Relaxed structures: P-3m1 SrZn2P2(10-11) on P-3m1 La2O2Se(01-11)

1 cell of SrZn2P2(10-11) on 1 of La2O2Se(01-11), with [1-210] along [2-1-10]; the film is strained by +0.9% and +0.1% in the plane and +0.0% along its normal. The learned potential PET-MAD placed the film on the substrate, for up to three pairs of terminations. DFT then relaxed up to 6 Å on each side of the interface, with the rest of the substrate held and the rest of the film rigid, and the same atoms of each slab alone.

The interface (12 La, 12 O, 14 P, 6 Se, 7 Sr and 14 Zn atoms), relaxed in r2SCAN+rVV10:
65
Lattice="4.074 0 0 2.037 7.9754 0 0 0 53.76" pbc="T T F"
O 4.071 3.3 7.433
Se 2.035 7.755 7.918
La 2.031 2.239 7.957
La 4.072 5.404 8.343
O 2.037 4.385 9.111
O 2.035 1.717 10.301
La 4.07 0.635 11.054
Se 4.072 6.25 11.248
La 2.036 3.863 11.415
O 4.074 2.789 12.139
O 4.074 0.161 13.466
La 4.074 7.051 14.241
Se 2.037 4.683 14.384
La 4.074 2.314 14.527
O 2.037 1.228 15.303
O 4.074 6.576 16.63
La 2.037 5.49 17.406
Se 4.074 3.122 17.549
La 2.037 0.753 17.692
O 2.037 7.643 18.467
O 2.037 5.017 19.783
La 4.074 3.928 20.556
Se 2.037 1.568 20.731
La 2.037 7.182 20.85
O 4.074 6.114 21.591
O 4.074 3.425 22.912
La 2.037 2.415 23.738
Se 4.074 0.057 23.956
La 4.074 5.637 23.956
O 2.037 4.603 24.51
Zn 2.038 4.648 26.545
Sr 4.074 0.063 27.039
P 4.074 5.794 27.057
P 2.038 2.327 27.162
Zn 4.074 3.415 28.044
Zn 4.074 6.264 29.412
P 2.038 7.398 30.085
Sr 2.038 1.692 30.231
P 4.075 3.969 30.424
Zn 2.038 5.114 31.173
Zn 2.039 7.839 32.464
P 2.04 1.022 33.212
Sr 4.074 3.306 33.394
P 2.036 5.593 33.577
Zn 4.071 6.751 34.325
Zn 2.039 1.446 35.617
P 4.077 2.605 36.365
Sr 2.038 4.889 36.547
P 4.073 7.177 36.731
Zn 4.071 0.358 37.479
Zn 4.076 3.03 38.771
P 2.04 4.188 39.519
Sr 4.074 6.472 39.701
P 4.072 0.784 39.885
Zn 2.034 1.942 40.633
Zn 2.039 4.613 41.925
P 4.074 5.772 42.627
Sr 4.072 0.089 42.831
P 2.035 2.371 43.053
Zn 4.073 3.54 43.772
Zn 4.074 6.376 44.956
P 2.036 7.414 45.845
Sr 2.036 1.706 46.046
P 4.074 3.964 46.197
Zn 2.037 5.133 46.362

The strained slab of P-3m1 SrZn2P2(10-11) alone (14 P, 7 Sr and 14 Zn atoms), relaxed in r2SCAN+rVV10:
35
Lattice="4.074 0 0 2.037 7.9754 0 0 0 33.6" pbc="T T F"
Zn 2.04 4.671 7.011
P 4.077 5.839 7.151
Sr 4.076 0.103 7.285
P 2.04 2.385 7.494
Zn 4.076 3.396 8.38
Zn 4.076 6.275 9.567
P 2.039 7.413 10.299
Sr 2.04 1.713 10.509
P 4.077 4.024 10.706
Zn 2.04 5.155 11.428
Zn 2.042 7.856 12.716
P 2.043 1.039 13.464
Sr 4.078 3.323 13.646
P 2.039 5.611 13.83
Zn 4.075 6.768 14.578
Zn 2.042 1.464 15.87
P 4.08 2.622 16.618
Sr 2.041 4.907 16.8
P 4.076 7.194 16.984
Zn 4.075 0.376 17.732
Zn 4.079 3.047 19.023
P 2.043 4.205 19.771
Sr 4.078 6.49 19.953
P 4.076 0.802 20.137
Zn 2.038 1.959 20.885
Zn 2.042 4.63 22.177
P 4.077 5.789 22.88
Sr 4.075 0.106 23.084
P 2.038 2.388 23.305
Zn 4.076 3.557 24.025
Zn 4.077 6.393 25.209
P 2.039 7.432 26.098
Sr 2.039 1.724 26.299
P 4.077 3.982 26.45
Zn 2.04 5.151 26.614
